Relaxed surfaces of Sc10O8C3 (P-1)

Miller indices refer to the conventional cell with roughly a = 5.5 Å, b = 7.1 Å, c = 7.1 Å, alpha = 107.5°, beta = 82.6°, gamma = 75.0°. A slab's termination, or an adsorbate's site, needn't be the most stable one. Unless it was free, the lattice is the bulk crystal's, which may come from another functional.

A (1-13) slab (15 C, 40 O and 50 Sc atoms), relaxed in r2SCAN:
105
Lattice="10.0473 0 0 -3.0475 11.0703 0 0 0 24.0691" pbc="T T F"
O -0.099 10.015 7.447
C 4.002 1.989 7.526
C 1.982 6.006 7.544
Sc 3.967 7.099 7.532
C 2.993 9.061 7.538
O 6.888 0.928 7.639
Sc 2.003 1.075 7.634
Sc 6.095 2.914 7.595
Sc 3.092 4.033 7.593
O 8.004 4.251 7.576
Sc 0.084 4.932 7.587
O 5.069 5.078 7.566
O -1.043 7.096 7.593
Sc 1.025 8.05 7.64
O 6.104 8.061 7.58
Sc 4.971 10.155 7.613
O -2.874 10.867 7.623
O 1.152 3.091 7.657
Sc 7.028 6.071 7.673
Sc -1.934 9.091 7.74
Sc 1.899 11.02 7.662
O 3.999 7.026 9.645
O 1.96 1.141 9.711
Sc 8.023 4.016 9.741
O 0.04 5.014 9.723
O 5.112 0.034 9.816
Sc 10.041 0.015 9.812
Sc 7.114 1.03 9.775
Sc 4.071 1.991 9.762
Sc 0.955 3.016 9.837
C 6.053 3.009 9.774
O 3.031 4.049 9.772
Sc 2.078 6.039 9.773
C 7.032 6.061 9.787
O 1.081 7.913 9.771
O -2.079 9.018 9.769
Sc 3.012 9.087 9.795
C 5.015 10.065 9.773
O 9.078 2.037 9.906
Sc 5.083 5.035 9.853
Sc -1.008 7.055 9.851
Sc 5.961 8.033 9.876
O 8.036 4.004 11.938
Sc 2.004 1.002 11.971
O 4.079 1.997 12.014
C 1.029 3.033 12.025
Sc 6.117 3.025 12.016
O 1.943 5.992 11.994
Sc 7.058 6.06 12.043
C -0.99 7.046 12.035
Sc 1.01 8.033 12.026
Sc -1.934 9.088 11.977
O 2.944 9.195 12.012
Sc 5.051 10.042 12.012
C -3.009 11.06 12.044
O 7.036 1.025 12.055
Sc 9.111 2.02 12.098
Sc 3.016 4.05 12.057
O 5.124 4.898 12.057
Sc -0.045 5.005 12.092
O 6.125 8.1 12.075
O 0.032 10.088 12.131
Sc 1.95 11.067 12.053
Sc 0.113 0.006 14.232
O 2.036 0.985 14.163
Sc 2.106 6.06 14.193
Sc -0.971 7.038 14.218
Sc 2.985 9.057 14.216
C 5.061 0.014 14.295
Sc 7.044 1.031 14.307
Sc 4.001 1.992 14.295
Sc 1.074 3.007 14.258
O 6.003 2.988 14.253
C 3.053 4.027 14.297
Sc 5.056 5.006 14.274
O 0.099 5.075 14.3
O 6.986 6.179 14.298
C 1.035 8.031 14.282
Sc 5.989 8.053 14.297
O -2.02 9.079 14.346
O 5.036 10.043 14.297
Sc 0.045 10.077 14.328
O 9.155 1.881 14.358
O 4.069 7.067 14.424
Sc -0.046 5.002 16.33
Sc 9.112 1.948 16.435
O 4.227 2.094 16.43
Sc 6.168 3.072 16.407
O 0.894 3.226 16.447
Sc 7.043 6.042 16.429
Sc 1.04 8.022 16.396
O 6.915 11.001 16.412
Sc 5.02 0.108 16.474
C 7.113 1.034 16.544
Sc 3.096 3.938 16.456
C 5.075 5.031 16.531
O 1.963 6.032 16.489
O -0.937 6.997 16.476
Sc 4.101 6.994 16.537
C 6.085 8.087 16.525
O 2.998 9.015 16.503
Sc -2.064 9.161 16.482
O 0.063 9.841 16.493
Sc 4.975 10.059 16.476
O 8.167 4.078 16.622

A (20-1) slab (15 C, 40 O and 50 Sc atoms), relaxed in r2SCAN:
105
Lattice="7.0912 0 0 -2.7884 15.6126 0 0 0 24.2441" pbc="T T F"
O 1.425 2.868 7.443
C 4.256 1.437 7.635
C 5.699 4.316 7.622
Sc 0.678 12.046 7.612
O 2.889 12.729 7.638
C 0.056 14.16 7.584
O -0.002 0.029 7.703
Sc 2.16 0.753 7.697
Sc 6.374 2.154 7.717
Sc 3.572 3.535 7.686
Sc 0.707 4.863 7.74
O 2.825 5.708 7.689
Sc 5.096 6.414 7.672
O 0.07 6.917 7.705
Sc 2.05 7.868 7.73
O 4.088 8.437 7.678
O 1.664 9.997 7.68
Sc 3.695 10.596 7.733
O -1.412 11.489 7.691
Sc -2.064 13.511 7.703
Sc 2.119 14.93 7.66
O 0.749 12.041 9.666
O 2.134 0.629 9.845
O 6.303 2.094 9.842
O 3.647 3.624 9.832
O 0.723 5.046 9.847
O 4.979 6.397 9.802
Sc 0.048 0.004 9.893
Sc 4.183 1.472 9.868
Sc 5.744 4.251 9.89
Sc 2.81 5.689 9.858
Sc 0.027 7.179 9.916
C 2.144 7.802 9.85
Sc 4.269 8.541 9.872
Sc 1.461 9.953 9.887
C 3.599 10.645 9.862
Sc -1.379 11.35 9.92
Sc 2.905 12.747 9.913
C -2.086 13.515 9.878
Sc 0.03 14.134 9.855
O 2.177 14.908 9.851
O -0.672 9.253 10.049
O 2.852 5.665 11.972
O 7.088 0.01 12.087
Sc 2.144 0.797 12.114
C 4.262 1.42 12.09
Sc 6.368 2.17 12.069
Sc 3.57 3.571 12.114
C 5.686 4.267 12.122
Sc 0.711 4.963 12.13
Sc 2.138 7.737 12.13
O 1.462 9.844 12.147
Sc 3.501 10.674 12.128
O -1.47 11.31 12.136
O 2.963 12.837 12.108
Sc -2.007 13.473 12.116
O 0.031 14.303 12.097
Sc 2.12 14.92 12.078
Sc 5.005 6.364 12.175
C 0.019 7.115 12.155
O 4.285 8.525 12.157
Sc -0.627 9.227 12.166
O 1.429 2.87 12.272
O 2.165 14.894 14.196
Sc 4.254 1.356 14.328
Sc -1.412 11.401 14.331
Sc 2.872 12.798 14.324
C 2.137 0.733 14.394
O 6.394 2.138 14.442
Sc 1.471 2.846 14.386
O 3.559 3.489 14.397
Sc 5.629 4.284 14.354
O 0.635 4.911 14.413
O 5.069 6.441 14.402
Sc 0.098 7.063 14.376
O 2.148 7.906 14.399
Sc 4.234 8.53 14.351
O -0.684 9.24 14.393
Sc 1.463 10.014 14.389
C 3.579 10.633 14.367
C -2.106 13.502 14.382
Sc 0.032 14.194 14.357
Sc -2.776 15.607 14.372
O 0.744 12.107 14.578
Sc 2.231 0.667 16.514
O 4.212 1.618 16.539
Sc 3.575 3.672 16.504
Sc 4.998 6.381 16.527
Sc 2.121 7.782 16.547
O 4.284 8.505 16.541
Sc 3.558 10.636 16.541
Sc -2.202 13.552 16.511
O 0.194 0.098 16.566
Sc 6.277 2.121 16.572
O 1.457 2.827 16.555
C 5.674 4.219 16.622
Sc 0.71 5 16.558
C 0.025 7.098 16.609
Sc -0.625 9.218 16.584
O -1.396 11.418 16.606
Sc 0.815 12.102 16.633
O 2.905 12.658 16.553
O -0.171 14.15 16.564
C 1.437 9.988 16.66
O 2.857 5.667 16.801

A (130) slab (15 C, 40 O and 50 Sc atoms), relaxed in r2SCAN:
105
Lattice="7.0901 0 0 -2.8631 15.6684 0 0 0 24.0956" pbc="T T F"
C 1.408 2.875 7.538
O 5.639 4.324 7.454
C -1.45 11.404 7.514
O 0.164 0.076 7.648
Sc 2.23 0.733 7.611
O 4.276 1.689 7.645
Sc 6.427 2.08 7.621
O 2.909 5.714 7.627
C -0.013 7.114 7.553
O 4.263 8.536 7.633
Sc -0.677 9.27 7.561
O 1.448 9.965 7.574
Sc 3.584 10.671 7.648
Sc 0.687 12.198 7.605
O 2.899 12.623 7.622
Sc -2.211 13.487 7.588
O -0.224 14.187 7.602
Sc 3.55 3.616 7.695
Sc 0.608 4.953 7.675
Sc 5.039 6.395 7.698
Sc 2.112 7.811 7.652
O 6.437 1.996 9.727
O -0.719 9.274 9.667
O -2.154 13.554 9.748
Sc 0.055 14.279 9.748
C 2.155 0.711 9.782
Sc 4.29 1.412 9.822
Sc 1.39 2.829 9.773
O 3.453 3.567 9.768
O 0.802 5.011 9.811
O 4.967 6.561 9.79
Sc 0.021 7.148 9.819
C 2.142 7.868 9.801
O 3.572 10.667 9.78
Sc -1.361 11.388 9.803
C 0.705 12.125 9.767
Sc 2.783 12.868 9.823
Sc -2.806 15.656 9.764
Sc 2.889 5.744 9.862
Sc 4.239 8.57 9.897
Sc 1.379 9.975 9.877
O 2.147 14.982 9.915
O -0.026 14.254 11.94
Sc 2.198 0.711 12.028
C 4.281 1.44 12.048
O 1.423 2.878 12.044
Sc 3.623 3.59 11.982
Sc 0.755 4.979 11.995
Sc 2.09 7.816 12.026
O 4.185 8.538 12.038
O -1.429 11.564 12.045
Sc 0.712 12.142 12.024
C 2.856 12.855 12.042
O 0.049 0.001 12.052
Sc 6.364 2.169 12.068
C 2.843 5.693 12.053
Sc 4.987 6.406 12.072
O 0.038 6.984 12.051
O 1.514 10.01 12.057
Sc 3.609 10.732 12.07
Sc -2.146 13.569 12.101
Sc 2.076 14.958 12.113
O 5.725 4.294 12.155
O 3.552 3.566 14.181
Sc 4.32 8.573 14.218
Sc 1.46 9.978 14.199
Sc 2.81 12.804 14.233
Sc 0.082 0.05 14.323
Sc 4.272 1.468 14.274
C 6.407 2.168 14.314
Sc 1.415 2.893 14.331
Sc 5.644 4.269 14.347
O 0.763 4.994 14.347
Sc 2.916 5.68 14.272
C 4.994 6.423 14.328
Sc -0.03 7.16 14.292
O 2.127 7.881 14.316
C 3.557 10.68 14.294
Sc -1.412 11.4 14.277
O 0.732 11.987 14.305
O -2.193 13.537 14.284
O 2.246 14.981 14.328
O 2.125 0.884 14.368
O -0.672 9.274 14.428
O 1.308 2.804 16.448
Sc 2.115 7.877 16.447
Sc 3.587 10.737 16.443
Sc 0.66 12.153 16.398
Sc -1.999 13.595 16.421
Sc 2.149 14.932 16.4
Sc 2.135 0.8 16.474
O 4.286 1.19 16.451
Sc 6.333 2.146 16.485
O 5.923 4.361 16.494
Sc 0.82 5.061 16.507
O 2.8 5.925 16.474
Sc 5.012 6.351 16.491
O 4.251 8.583 16.521
Sc -0.714 9.278 16.535
O 1.436 10.013 16.462
C -1.378 11.434 16.542
O 2.79 12.834 16.468
C 0.064 0.005 16.558
C 0.059 7.144 16.581
O 0.061 14.224 16.642

A (01-1) slab (6 C, 16 O and 20 Sc atoms), relaxed in r2SCAN:
42
Lattice="5.5157 0 0 -2.7427 7.946 0 0 0 25.7527" pbc="T T F"
O 2.203 1.331 7.595
Sc 3.828 2.452 7.897
O 0.039 3.754 8.082
Sc 1.873 5.067 8.344
O -1.863 6.318 8.623
Sc -0.167 7.63 8.76
O 4.61 1.049 9.09
Sc 1.033 2.203 9.156
C 2.819 3.51 9.475
Sc -0.882 4.762 9.794
C 0.931 6.033 9.976
Sc 2.729 7.344 10.234
C 1.837 0.627 10.558
Sc 3.656 1.96 10.886
O 0.08 3.112 11.008
Sc 1.86 4.469 11.347
O -1.887 5.809 11.556
Sc -0.02 6.96 11.812
O 4.618 0.338 12.115
Sc 0.893 1.617 12.305
O 2.636 2.796 12.619
O 1.064 5.468 13.134
Sc 2.807 6.647 13.448
O -0.918 7.926 13.638
Sc 3.72 1.304 13.941
O 0.071 2.454 14.196
Sc 1.84 3.795 14.406
O 3.62 5.152 14.745
Sc 0.044 6.304 14.867
C 1.863 7.637 15.195
Sc 0.971 0.92 15.518
C 2.769 2.231 15.776
Sc -0.934 3.502 15.959
C 0.881 4.754 16.278
Sc 2.667 6.061 16.597
O -0.91 7.215 16.663
Sc 3.867 0.633 16.993
O 0.047 1.946 17.13
Sc 1.827 3.197 17.408
O 3.661 4.51 17.67
Sc -0.128 5.812 17.856
O 1.497 6.933 18.158

A (120) slab (12 C, 32 O and 40 Sc atoms), relaxed in r2SCAN:
84
Lattice="7.0901 0 0 3.5207 10.9132 0 0 0 27.4324" pbc="T T F"
O 3.675 9.887 7.499
Sc 5.65 10.512 7.574
O 4.249 0.323 7.823
Sc 6.37 0.768 7.939
C 1.424 1.535 8.027
O 5.641 2.902 8.221
Sc 3.556 2.199 8.341
Sc 7.717 3.495 8.583
O 2.906 4.222 8.684
Sc 5.037 4.87 8.896
C 7.081 5.582 8.901
Sc 2.114 6.241 9.133
O 4.27 6.935 9.244
Sc 6.428 7.624 9.365
Sc 3.605 9.037 9.351
O 8.541 8.324 9.517
C 5.681 9.748 9.628
O 6.436 0.111 9.935
Sc 7.802 10.411 9.875
Sc 1.381 0.953 10.191
O 3.446 1.668 10.328
O 7.891 3.065 10.671
Sc 2.887 3.771 10.888
O 4.963 4.591 10.969
Sc 7.111 5.139 11.136
C 2.142 5.854 11.247
O 6.363 7.254 11.408
Sc 4.231 6.553 11.472
Sc 8.49 7.913 11.732
O 3.567 8.607 11.774
Sc 5.713 9.32 11.921
C 7.797 10.02 12.065
Sc 9.883 10.722 12.246
O 1.43 0.505 12.371
Sc 3.63 1.221 12.487
O 5.715 1.879 12.793
Sc 7.842 2.57 12.821
C 2.842 3.261 13.01
Sc 4.991 3.955 13.171
O 7.128 4.532 13.263
Sc 2.088 5.342 13.41
O 4.177 6.053 13.552
O 8.612 7.482 13.88
Sc 3.611 8.193 14.022
O 5.661 9.002 14.17
Sc 7.798 9.579 14.261
C 9.947 10.274 14.423
Sc 1.427 0.051 14.611
O 3.553 0.742 14.64
Sc 5.638 1.401 14.945
O 0.748 2.117 15.062
Sc 2.906 2.813 15.187
C 4.992 3.515 15.367
Sc 7.076 4.215 15.511
O 2.132 4.928 15.659
Sc 4.299 5.621 15.701
O 6.426 6.28 16.024
Sc 8.558 6.981 15.96
C 3.557 7.68 16.185
Sc 5.678 8.396 16.296
O 7.826 8.943 16.463
Sc 9.902 9.764 16.545
O 4.898 10.47 16.762
O 5.823 0.953 17.104
Sc 0.797 1.669 17.242
O 2.833 2.51 17.497
Sc 4.987 3.124 17.557
C 7.108 3.787 17.804
O 4.248 5.21 17.915
Sc 2.094 4.498 18.082
Sc 6.362 5.911 18.067
O 8.519 6.599 18.188
Sc 3.585 7.294 18.3
C 5.708 7.953 18.531
Sc 7.752 8.664 18.537
O 9.883 9.312 18.749
Sc 5.072 10.039 18.849
Sc 5.712 0.422 19.091
O 7.148 10.633 19.211
C 0.754 1.087 19.405
Sc 2.898 1.853 19.494
O 5.02 2.299 19.609
Sc 7.139 3.022 19.858
O 2.024 3.647 19.934

A (100) slab (6 C, 16 O and 20 Sc atoms), relaxed in r2SCAN:
42
Lattice="7.0912 0 0 -2.1078 6.7695 0 0 0 24.7861" pbc="T T F"
O 2.358 1.027 7.521
Sc 4.261 1.554 7.813
O 6.32 2.153 7.97
Sc 1.273 2.669 8.112
O 3.616 3.39 8.444
Sc 5.717 4.053 8.75
C 0.758 4.649 8.82
Sc 2.83 5.272 9.191
Sc 0.064 6.701 9.315
O 5.011 5.987 9.429
C 4.281 0.587 9.717
Sc 6.383 1.227 10.063
O 1.405 1.958 10.052
Sc 3.577 2.548 10.589
C 5.682 3.28 10.78
Sc 0.704 3.882 10.951
O 2.843 4.593 11.223
Sc 5.073 5.288 11.48
O 0.035 5.846 11.672
Sc 2.039 6.642 11.916
O 6.295 0.465 12.129
O 3.65 1.904 12.657
Sc 5.799 2.496 12.87
O 0.712 3.292 13.114
Sc 2.764 3.85 13.306
O 4.995 4.545 13.563
Sc 0.042 5.255 13.835
C 2.156 5.858 14.006
Sc 4.26 6.59 14.197
O 1.449 0.41 14.734
Sc 3.562 1.141 14.723
C 5.665 1.781 15.069
O 2.827 3.151 15.357
Sc 0.683 2.437 15.471
Sc 5.007 3.865 15.595
C -0.012 4.489 15.966
Sc 2.121 5.085 16.036
O 4.221 5.748 16.342
Sc -0.526 6.468 16.674
O 3.626 0.215 16.816
Sc 5.685 0.814 16.973
O 0.496 1.341 17.265

A (010) slab (6 C, 16 O and 20 Sc atoms), relaxed in r2SCAN:
42
Lattice="5.5157 0 0 -0.9079 7.0317 0 0 0 27.2103" pbc="T T F"
O 4.326 2.192 7.62
Sc 3.499 4.001 7.863
O 2.634 5.98 8.197
Sc 2.823 1.053 8.389
C 1.827 3.153 8.674
Sc 0.992 5.129 9.072
O 0.982 0.103 9.254
Sc -0.004 2.104 9.314
O 4.594 4.195 9.724
Sc 3.745 6.244 10.105
C 3.681 1.179 10.377
Sc 2.726 3.131 10.749
O 1.824 5.205 10.999
Sc 1.846 0.294 11.365
O 0.867 2.268 11.451
Sc 0.038 4.298 11.931
C 4.631 6.294 12.131
Sc 4.625 1.306 12.407
O 3.81 3.359 12.665
Sc 2.814 5.304 13.037
O 2.798 0.259 13.32
O 0.872 4.466 13.89
Sc -0.053 6.452 14.173
O -0.141 1.366 14.545
Sc 4.561 3.419 14.803
C 3.646 5.463 15.079
Sc 3.632 0.427 15.279
O 2.803 2.457 15.76
Sc 1.824 4.431 15.846
O 0.938 6.552 16.211
Sc 0.944 1.594 16.462
C -0.011 3.546 16.833
Sc 4.532 5.513 17.106
O 4.591 0.53 17.487
Sc 3.674 2.621 17.897
O 2.688 4.622 17.956
Sc 1.769 6.628 18.138
C 1.843 1.572 18.536
Sc 0.847 3.672 18.821
O 0.127 5.777 19.014
Sc 0.17 0.724 19.347
O 4.859 2.533 19.59

A (13-1) slab (15 C, 40 O and 50 Sc atoms), relaxed in r2SCAN:
105
Lattice="9.524 0 0 2.143 11.2804 0 0 0 27.9181" pbc="T T F"
O 7.883 9.223 7.567
Sc 8.378 11.131 8.011
Sc 5.868 9.499 8.051
O 6.747 1.903 8.374
C 4.218 0.233 8.523
O 3.964 9.881 8.748
Sc 7.258 4.019 8.765
Sc 4.715 2.285 9.116
Sc 2.13 0.546 9.239
O 7.782 6.116 9.15
C 5.267 4.401 9.375
Sc 8.299 8.207 9.358
O 2.622 2.758 9.488
Sc 5.803 6.488 9.812
O 9.73 1.11 9.873
O 8.917 10.564 9.9
Sc 3.273 4.724 10.119
C 6.316 8.677 10.057
Sc 7.601 1.339 10.322
Sc 0.688 3.06 10.356
O 3.741 6.891 10.458
O 1.199 5.151 10.637
Sc 4.209 9.061 10.61
Sc 6.862 10.873 10.629
C 8.023 3.486 10.723
O 5.395 1.695 11.033
Sc 1.688 7.3 11.086
Sc 8.548 5.613 11.164
O 4.757 11.113 11.165
Sc 5.89 3.856 11.503
C 9.059 7.756 11.494
O 2.222 9.442 11.484
O 6.344 6.042 11.767
Sc 0.559 0.323 11.882
Sc 9.633 9.876 11.903
O 3.827 4.375 12.109
Sc 6.963 8.127 12.219
O 1.015 2.548 12.313
C 7.959 0.754 12.455
Sc 4.314 6.419 12.606
O 7.454 10.308 12.675
Sc 1.702 4.648 12.751
Sc 8.437 2.917 12.896
O 4.826 8.524 12.888
Sc 5.87 1.138 13.074
C 2.184 6.814 13.104
O 9.14 5.026 13.281
Sc 5.337 10.719 13.378
O 6.345 3.172 13.543
Sc 2.674 8.943 13.597
Sc 9.565 7.225 13.685
O 3.808 1.523 13.89
O 10.059 9.377 14.028
C 3.243 11.09 13.959
Sc 4.302 3.674 14.233
Sc 1.669 1.957 14.321
O 7.522 7.728 14.375
Sc 8.53 0.18 14.54
O 4.727 5.874 14.637
C 2.159 4.086 14.814
Sc 7.996 9.762 14.844
O 9.04 2.375 15.03
Sc 5.43 7.983 15.022
O 6.413 0.592 15.243
Sc 2.64 6.252 15.167
Sc 9.552 4.48 15.312
C 5.908 10.146 15.463
O 3.328 8.352 15.605
Sc 6.904 2.773 15.699
O 10.039 6.525 15.809
Sc 4.234 1.024 16.015
Sc 3.784 10.577 16.036
O 7.523 4.858 16.151
O 2.12 1.458 16.434
C 4.808 3.144 16.424
Sc 7.977 7.044 16.415
Sc 2.655 3.6 16.832
Sc 5.319 5.287 16.754
O 11.253 11.067 16.753
O 8.472 9.205 16.885
C 5.844 7.414 17.195
Sc 7.005 0.026 17.289
Sc 9.657 1.839 17.309
O 3.143 5.749 17.281
O 10.126 4.009 17.461
Sc 3.655 7.84 17.562
Sc 6.266 9.56 17.596
Sc 10.594 6.175 17.799
C 7.551 2.223 17.861
O 4.95 0.336 18.018
O 4.137 9.79 18.045
Sc 8.063 4.412 18.106
O 1.721 8.142 18.43
C 8.6 6.499 18.543
Sc 5.568 2.693 18.561
Sc 2.213 10.354 18.679
O 6.085 4.784 18.768
Sc 9.152 8.615 18.802
O 0.379 1.019 19.17
Sc 6.609 6.881 19.153
C 9.649 10.667 19.395
O 7.12 8.997 19.544
Sc 7.999 1.401 19.867
Sc 7.632 11.049 19.907
O 5.983 1.677 20.351

A (21-1) slab (15 C, 40 O and 50 Sc atoms), relaxed in r2SCAN:
105
Lattice="8.406 0 0 1.7977 12.1414 0 0 0 27.5142" pbc="T T F"
O 7.838 0.236 7.485
Sc 8.501 10.61 7.483
O 7.485 8.844 7.678
Sc 2.899 11.416 8.138
C 1.817 9.555 8.208
Sc 8.981 7.704 8.312
O 7.986 5.7 8.534
Sc 6.724 3.968 8.664
O 5.536 2.101 8.791
C 4.784 10.571 8.849
Sc 4.271 0.263 8.911
Sc 3.576 8.616 9.043
O 2.388 6.631 9.146
Sc 7.283 0.971 9.286
O 8.281 2.98 9.382
Sc 1.234 4.692 9.387
Sc 6.545 9.367 9.466
C 7.793 11.263 9.483
O 5.339 7.552 9.858
Sc 4.142 5.687 9.99
O 3.034 3.856 10.081
O 8.441 8.184 10.249
O 2.31 11.953 10.157
Sc 9.508 10.103 10.333
Sc 7.199 6.383 10.542
Sc 4.714 2.711 10.643
C 5.981 4.505 10.558
O 3.726 0.712 10.863
Sc 4.197 11.065 10.939
O 2.994 9.091 11.082
C 9.004 5.282 11.327
Sc 1.762 7.17 11.29
O 6.625 1.51 11.517
Sc 7.804 3.415 11.462
O 5.899 9.93 11.715
Sc 7.24 11.696 11.68
Sc 4.856 7.989 11.92
C 3.618 6.139 12.013
Sc 2.381 4.222 12.175
Sc 8.456 0.481 12.328
O 1.172 2.37 12.366
O 9.073 10.743 12.393
O 6.536 6.836 12.638
O 4.234 3.077 12.699
Sc 5.343 4.985 12.754
Sc 3.016 1.238 12.979
Sc 2.387 9.645 13.146
C 3.593 11.484 13.064
O 1.293 7.673 13.336
Sc 8.356 5.878 13.396
O 7.186 3.915 13.556
Sc 5.976 1.995 13.682
C 4.801 0.146 13.757
Sc 5.424 10.439 13.832
O 4.215 8.519 13.958
Sc 3.044 6.556 14.118
O 1.702 4.761 14.178
Sc 0.608 2.789 14.368
C 7.807 0.95 14.45
Sc 8.385 11.196 14.535
Sc 6.058 7.449 14.76
O 7.167 9.357 14.816
O 4.865 5.598 14.877
O 2.328 1.691 15.121
O 1.823 10.064 15.148
Sc 2.945 11.953 15.186
Sc 9.02 8.212 15.34
C 7.782 6.295 15.501
Sc 6.545 4.445 15.594
Sc 4.16 0.738 15.834
O 5.502 2.504 15.799
O 4.776 10.925 15.997
Sc 3.597 9.019 16.053
Sc 1.233 5.264 16.224
C 2.397 7.152 16.187
O 8.407 3.343 16.432
Sc 7.203 1.369 16.575
O 7.674 11.722 16.651
Sc 6.687 9.723 16.871
Sc 4.202 6.051 16.973
C 5.419 7.929 16.956
Sc 1.892 2.331 17.181
O 2.959 4.25 17.265
O 0.685 0.481 17.358
O 8.366 8.578 17.433
Sc 7.259 6.747 17.524
O 6.062 4.882 17.656
C 3.607 1.171 18.031
Sc 4.856 3.067 18.048
Sc 1.761 7.742 18.127
O 3.119 9.454 18.132
Sc 4.117 11.463 18.228
O 9.013 5.803 18.368
Sc 7.824 3.818 18.472
Sc 5.332 0.03 18.603
C 6.617 1.864 18.665
O 5.864 10.333 18.723
Sc 4.677 8.466 18.85
O 3.414 6.734 18.98
Sc 2.42 4.73 19.202
C 1.178 2.879 19.307
Sc 8.501 1.018 19.376
O 3.916 3.59 19.836
O 1.765 0.057 20.03
Sc 2.899 1.824 20.031

A (10-1) slab (9 C, 24 O and 30 Sc atoms), relaxed in r2SCAN:
63
Lattice="7.0912 0 0 -0.6806 9.4997 0 0 0 25.6355" pbc="T T F"
O 4.089 8.392 7.488
Sc 2.167 7.861 7.698
O 0.115 7.196 7.852
Sc 5.18 6.717 7.967
O 2.781 5.98 8.212
C 5.706 4.672 8.467
Sc 0.709 5.202 8.479
O 1.41 3.238 8.645
Sc 3.587 3.976 8.714
C 4.229 1.959 9.143
Sc 6.356 2.632 9.066
Sc 4.227 9.397 9.335
Sc 2.131 1.366 9.408
O -0.02 0.608 9.54
C 2.143 8.646 9.675
Sc 0.035 8.06 9.944
O 4.998 7.26 10.043
Sc 2.832 6.574 10.316
O 0.729 5.956 10.443
Sc 5.744 5.188 10.674
O 3.644 4.581 10.771
O 6.295 3.082 11.149
Sc 4.197 2.462 11.326
O 2.136 1.676 11.503
Sc 0.025 1.059 11.667
O 4.973 0.394 11.838
Sc 2.15 9.127 11.967
C 0.028 8.523 12.133
O 2.859 7.091 12.337
Sc 5.01 7.808 12.332
Sc 0.71 6.432 12.65
C 5.686 5.748 12.818
Sc 3.571 5.064 12.986
Sc 6.363 3.688 13.303
O 1.423 4.405 13.299
C 4.253 2.973 13.503
Sc 2.132 2.369 13.668
O -0.011 1.602 13.798
Sc 4.937 0.937 13.968
O 2.826 0.32 14.132
Sc 0.084 9.034 14.309
O 5.077 8.413 14.487
O 0.637 6.915 14.864
Sc 5.629 6.307 14.962
O 3.553 5.54 15.193
Sc 1.449 4.921 15.319
O 6.374 4.236 15.593
Sc 4.246 3.436 15.691
C 2.139 2.85 15.961
O 4.983 1.388 16.095
Sc 2.831 0.63 16.228
Sc 0.054 2.099 16.3
C 0.733 0.037 16.492
Sc 5.017 8.864 16.569
Sc 0.695 7.52 16.921
O 2.872 8.258 16.99
Sc 3.572 6.293 17.156
C 5.666 6.823 17.169
O 1.501 5.516 17.423
Sc 6.193 4.778 17.669
O 4.167 4.3 17.783
Sc 2.114 3.634 17.937
O 0.193 3.104 18.148

A (03-2) slab (15 C, 40 O and 50 Sc atoms), relaxed in r2SCAN:
105
Lattice="5.5157 0 0 -0.8777 20.8165 0 0 0 27.0526" pbc="T T F"
Sc 2.571 15.482 7.642
O 4.18 16.737 7.627
Sc 4.56 12.864 7.814
O 0.813 14.187 7.753
O 2.754 11.536 7.947
O 4.931 9.059 8.128
Sc 1.031 10.23 8.092
Sc -0.137 15.635 8.95
Sc 3.446 18.018 8.983
C 1.747 16.847 9.083
C 3.6 14.24 9.152
C 0.016 11.672 9.325
Sc 1.805 12.961 9.287
Sc 3.759 10.316 9.383
O 1.829 9.188 9.625
Sc -0.163 7.801 9.691
O 3.662 6.492 9.91
Sc 1.894 5.203 9.981
O 0.073 3.877 10.074
O 2.238 1.432 10.248
Sc 3.868 2.573 10.234
O 2.638 19.305 10.446
O 4.538 17.002 10.548
Sc 0.949 18.144 10.63
O 0.797 14.435 10.728
Sc 2.648 15.526 10.727
O 2.808 11.69 10.927
Sc 4.571 13.091 10.877
Sc 0.882 10.567 11.113
Sc 2.73 7.91 11.181
C 4.595 9.186 11.165
C 0.943 6.585 11.284
Sc 1.089 2.632 11.512
C 2.854 4.012 11.477
Sc 4.66 5.299 11.452
Sc 2.779 0.082 11.755
O 4.652 1.499 11.757
O 0.083 19.57 11.994
Sc 3.72 18.366 12.13
O 1.791 16.998 12.186
O 3.77 14.517 12.352
Sc 0.004 15.719 12.374
Sc 3.643 10.605 12.577
O -0.134 11.822 12.57
O 1.865 9.322 12.741
Sc -0.01 7.964 12.808
O 3.645 6.794 12.868
Sc 1.892 5.437 13.029
O 0.118 4.055 13.057
Sc 3.705 2.892 13.242
Sc 0.023 0.24 13.292
C 1.873 1.537 13.297
C 2.798 19.76 13.526
Sc 2.768 15.811 13.811
C 4.6 17.166 13.756
Sc 0.934 18.463 13.76
Sc 4.581 13.266 14.023
O 0.839 14.648 13.995
Sc 0.967 10.739 14.244
O 2.828 11.909 14.185
O 4.607 9.381 14.312
O 1.091 6.881 14.483
Sc 2.83 8.097 14.475
Sc 0.953 2.983 14.679
O 2.703 4.186 14.701
Sc 2.753 0.337 14.922
O 4.682 1.705 14.866
O -0.003 19.949 15.058
O 1.82 17.204 15.296
Sc 3.694 18.621 15.298
Sc -0.132 16.071 15.541
Sc 1.813 13.404 15.601
C 3.619 14.691 15.576
C 0.014 12.118 15.769
Sc 0.076 8.135 15.939
C 1.878 9.517 15.888
Sc 3.743 10.793 15.872
O 3.665 7.012 16.126
Sc 1.901 5.611 16.175
Sc 3.825 3.177 16.326
O 0.16 4.268 16.325
Sc 0.008 0.559 16.422
O 1.935 1.701 16.504
O 2.957 20.214 16.606
Sc 2.605 16.13 16.819
O 4.235 17.27 16.804
O 0.884 14.826 16.979
O 2.811 12.211 17.143
Sc 4.579 13.5 17.071
O 4.643 9.515 17.427
Sc 1.12 10.902 17.362
C 0.941 7.031 17.728
Sc 2.714 8.387 17.669
Sc 4.668 5.742 17.765
C 2.873 4.462 17.901
C 4.726 1.856 17.97
Sc 3.026 0.685 18.069
Sc 1.094 3.067 18.102
O 1.542 9.644 18.924
Sc -0.074 8.473 18.961
O 3.719 7.167 19.106
Sc 1.913 5.839 19.239
O 0.144 4.516 19.299
O 2.293 1.965 19.426
Sc 3.901 3.22 19.411
